Relaxed surfaces of Sr2SiO4 (Pnma)

Miller indices refer to the conventional cell with roughly a = 7.1 Å, b = 5.6 Å, c = 9.8 Å. A slab's termination, or an adsorbate's site, needn't be the most stable one. Unless it was free, the lattice is the bulk crystal's, which may come from another functional.

A (001) slab (32 O, 8 Si and 16 Sr atoms), relaxed in r2SCAN with the first 28 atoms held:
56
Lattice="5.603 0 0 0 7.0754 0 0 0 33.9836" pbc="T T F"
Sr 1.401 3.563 12.609
O 2.869 5.67 13.013
O 5.535 5.67 13.013
Sr 4.202 1.097 13.801
O 1.401 1.3 13.814
O 4.202 3.487 13.813
Si 4.202 5.103 13.756
Si 1.401 1.973 15.319
O 1.401 3.589 15.262
O 4.202 5.775 15.261
Sr 1.401 5.978 15.273
O 0.068 1.405 16.062
O 2.734 1.405 16.062
Sr 4.202 3.512 16.466
Sr 4.202 7.05 17.518
O 0.068 4.943 17.922
O 2.734 4.943 17.922
O 1.401 0.051 18.722
O 4.202 2.237 18.723
Sr 1.401 2.441 18.71
Si 1.401 5.51 18.665
Si 4.202 1.565 20.228
Sr 4.202 4.635 20.182
O 1.401 4.838 20.169
O 4.202 7.024 20.171
O 2.869 2.133 20.971
O 5.535 2.133 20.971
Sr 1.401 0.026 21.375
Sr 4.202 6.749 7.877
O 0.051 4.863 8.226
O 2.75 4.863 8.226
O 1.401 0.061 8.746
O 4.202 1.967 8.782
Sr 1.401 2.531 8.929
Si 1.401 5.5 8.852
Si 4.202 1.486 10.341
Sr 4.202 4.521 10.357
O 1.401 4.915 10.411
O 4.202 6.94 10.409
O 2.88 2.128 11.07
O 5.524 2.128 11.07
Sr 1.401 0.019 11.556
Sr 1.401 3.556 22.427
O 2.88 5.666 22.914
O 5.524 5.666 22.914
Sr 4.202 0.983 23.626
O 1.401 1.378 23.573
O 4.202 3.403 23.575
Si 4.202 5.024 23.643
Si 1.401 1.963 25.132
Sr 1.401 6.069 25.055
O 1.401 3.598 25.237
O 4.202 5.505 25.202
O 0.051 1.326 25.758
O 2.75 1.326 25.758
Sr 4.202 3.211 26.107

A (010) slab (32 O, 8 Si and 16 Sr atoms), relaxed in r2SCAN with the first 24 atoms held:
56
Lattice="7.0754 0 0 0 9.8179 0 0 0 26.4708" pbc="T T F"
O 4.838 0.723 11.835
Sr 0.026 1.928 11.835
Sr 3.563 2.981 11.835
O 1.3 4.186 11.835
O 3.589 5.634 11.835
Sr 5.978 5.645 11.835
Si 1.973 5.69 11.835
Si 5.51 9.036 11.835
O 0.051 9.093 11.835
Sr 2.441 9.082 11.835
O 1.405 6.433 13.168
O 4.943 8.294 13.168
O 2.133 1.524 13.303
O 5.67 3.385 13.303
Sr 4.635 0.736 14.636
O 7.024 0.725 14.636
Si 1.565 0.781 14.636
Si 5.103 4.127 14.636
Sr 1.097 4.173 14.636
O 3.487 4.184 14.636
O 5.775 5.632 14.636
Sr 3.512 6.837 14.636
Sr 7.05 7.889 14.636
O 2.237 9.095 14.636
O 2.57 1.423 7.807
O 6.108 3.486 7.807
Sr 4.948 1.444 8.588
Sr 1.41 3.465 8.588
O 0.128 0.525 8.703
O 3.665 4.384 8.703
Si 1.758 0.6 8.933
Si 5.295 4.309 8.933
O 5.837 5.827 9.189
O 2.299 8.9 9.189
Sr 3.547 6.796 9.307
Sr 0.01 7.93 9.307
O 2.003 1.494 10.317
O 5.541 3.415 10.317
O 1.459 6.49 10.52
O 4.997 8.237 10.52
O 2.079 1.581 15.951
O 5.617 3.328 15.951
O 1.534 6.403 16.154
O 5.072 8.324 16.154
Sr 7.066 1.887 17.164
Sr 3.528 3.022 17.164
O 4.776 0.918 17.282
O 1.238 3.991 17.282
Si 1.78 5.509 17.538
Si 5.318 9.218 17.538
O 3.41 5.434 17.768
O 6.948 9.293 17.768
Sr 5.665 6.353 17.883
Sr 2.127 8.374 17.883
O 0.967 6.332 18.664
O 4.505 8.395 18.664

A (011) slab (48 O, 12 Si and 24 Sr atoms), relaxed in r2SCAN with the first 32 atoms held:
84
Lattice="7.0754 0 0 0 11.3042 0 0 0 29.4774" pbc="T T F"
Sr 0.026 0.981 12.045
Sr 3.512 6.633 12.045
Sr 3.563 1.894 12.566
Sr 7.05 7.546 12.566
O 1.405 5.554 13.12
O 2.133 11.206 13.12
O 1.3 2.941 13.164
O 2.237 8.593 13.164
Si 1.973 4.248 13.909
O 3.589 4.199 13.881
Sr 5.978 4.208 13.887
Si 1.565 9.9 13.909
Sr 4.635 9.861 13.887
O 7.024 9.851 13.881
O 5.67 1.517 14.042
O 4.943 7.17 14.042
O 1.405 4.232 15.436
O 2.133 9.884 15.436
Sr 1.097 1.541 15.59
Si 5.103 1.502 15.568
O 3.487 1.551 15.596
O 0.051 7.203 15.596
Sr 2.441 7.193 15.59
Si 5.51 7.154 15.568
O 5.775 2.809 16.314
O 4.838 8.461 16.314
O 5.67 0.196 16.358
O 4.943 5.848 16.358
Sr 3.512 3.855 16.911
Sr 0.026 9.508 16.911
Sr 7.05 4.769 17.433
Sr 3.563 10.421 17.433
Sr 3.202 4.592 7.885
Sr 0.335 10.244 7.885
O 2.703 2.364 8.148
O 0.835 8.016 8.148
O 0.143 1.314 8.561
O 3.394 6.966 8.561
O 1.177 5.516 8.752
O 2.361 11.168 8.752
Si 1.725 1.36 8.981
O 5.322 4.364 9.009
Si 1.813 7.012 8.981
O 5.291 10.016 9.009
Sr 4.813 1.301 9.086
Sr 5.8 6.953 9.086
O 1.88 1.73 10.575
Si 4.991 4.263 10.593
O 1.658 7.382 10.575
Si 5.622 9.915 10.593
Sr 1.015 4.151 10.732
Sr 2.523 9.803 10.732
O 3.4 4.417 10.819
O 0.138 10.069 10.819
O 5.567 2.861 11.232
O 5.046 8.514 11.232
O 5.792 5.488 11.382
O 4.821 11.14 11.382
O 1.284 0.262 18.095
O 2.254 5.914 18.095
O 1.509 2.888 18.245
O 2.029 8.541 18.245
O 3.675 1.333 18.659
Sr 6.061 1.599 18.746
O 6.938 6.985 18.659
Sr 4.552 7.251 18.746
Si 2.084 1.487 18.884
O 5.196 4.02 18.902
Si 1.453 7.139 18.884
O 5.418 9.672 18.902
Sr 2.262 4.449 20.391
Sr 1.275 10.101 20.391
O 1.753 1.386 20.468
Si 5.35 4.39 20.497
O 1.785 7.038 20.468
Si 5.263 10.042 20.497
O 5.898 0.233 20.726
O 4.715 5.886 20.726
O 6.932 4.436 20.917
O 3.681 10.088 20.917
O 4.373 3.385 21.329
O 6.24 9.038 21.329
Sr 3.873 1.158 21.592
Sr 6.74 6.81 21.592

A (013) slab (64 O, 16 Si and 32 Sr atoms), relaxed in r2SCAN with the first 48 atoms held:
112
Lattice="7.0754 0 0 0 19.4662 0 0 0 26.5396" pbc="T T F"
Sr 3.512 9.496 11.403
Sr 0.026 19.229 11.403
Si 1.973 6.499 11.825
O 3.589 6.47 11.776
Sr 5.978 6.476 11.786
O 1.405 8.024 11.794
Si 1.565 16.232 11.825
Sr 4.635 16.209 11.786
O 7.024 16.203 11.776
O 2.133 17.758 11.794
O 5.67 1.765 11.919
Sr 1.097 3.314 11.928
O 3.487 3.32 11.938
Si 5.103 3.291 11.888
O 4.943 11.499 11.919
Sr 2.441 13.047 11.928
Si 5.51 13.024 11.888
O 0.051 13.053 11.938
Sr 3.563 0.294 12.311
Sr 7.05 10.027 12.311
O 1.405 5.722 13.139
O 2.133 15.455 13.139
O 5.775 4.05 13.188
O 4.838 13.783 13.188
O 1.3 0.902 13.352
O 4.943 8.963 13.401
O 2.237 10.635 13.352
O 5.67 18.696 13.401
Sr 3.512 4.658 14.228
Sr 0.026 14.391 14.228
O 3.589 1.632 14.602
Sr 5.978 1.638 14.612
O 1.405 3.186 14.62
Sr 4.635 11.371 14.612
O 7.024 11.365 14.602
O 2.133 12.919 14.62
Si 1.973 1.66 14.651
O 4.943 6.66 14.745
Si 5.51 8.186 14.714
Si 1.565 11.394 14.651
O 5.67 16.393 14.745
Si 5.103 17.919 14.714
O 0.051 8.215 14.764
Sr 2.441 8.209 14.754
Sr 1.097 17.942 14.754
O 3.487 17.948 14.764
Sr 7.05 5.189 15.137
Sr 3.563 14.922 15.137
O 5.766 8.712 7.718
O 4.847 18.445 7.718
O 2.498 0.895 7.876
O 1.04 10.628 7.876
Sr 4.874 1.208 8.352
Sr 5.739 10.941 8.352
O 0.041 2.105 8.474
O 3.497 11.839 8.474
Sr 0.095 4.545 8.749
Sr 3.443 14.278 8.749
Si 1.627 1.854 8.84
Si 1.911 11.587 8.84
O 2.275 3.371 8.883
O 1.262 13.104 8.883
Si 5.1 7.965 8.973
Sr 1.092 8.519 9.024
Si 5.513 17.698 8.973
Sr 2.446 18.252 9.024
O 5.71 6.447 9.12
O 3.473 7.901 9.098
O 4.903 16.181 9.12
O 0.065 17.634 9.098
Sr 3.614 5.18 9.649
Sr 6.999 14.913 9.649
O 1.751 1.133 10.334
O 5.726 8.816 10.292
O 1.787 10.866 10.334
O 4.887 18.55 10.292
O 1.327 5.704 10.529
O 2.21 15.437 10.529
O 5.682 4.092 10.585
O 4.931 13.825 10.585
O 1.393 0.859 15.955
O 4.865 8.981 16.011
O 2.145 10.592 15.955
O 5.748 18.714 16.011
O 5.325 3.819 16.206
O 2.189 5.868 16.248
O 5.288 13.552 16.206
O 1.349 15.602 16.248
Sr 0.076 9.505 16.89
Sr 3.461 19.238 16.89
O 7.011 6.784 17.442
O 2.173 8.237 17.419
O 3.602 16.517 17.442
O 1.365 17.971 17.419
Sr 4.629 6.166 17.516
Sr 5.984 15.899 17.516
Si 1.562 6.72 17.567
Si 1.976 16.453 17.567
O 4.8 1.58 17.657
Si 5.448 3.098 17.7
O 5.813 11.314 17.657
Si 5.165 12.831 17.7
Sr 6.98 0.407 17.791
Sr 3.633 10.14 17.791
O 7.035 2.846 18.066
O 3.578 12.579 18.066
Sr 2.202 3.744 18.187
Sr 1.336 13.477 18.187
O 4.578 4.057 18.664
O 6.035 13.79 18.664
O 2.228 5.973 18.821
O 1.309 15.706 18.821
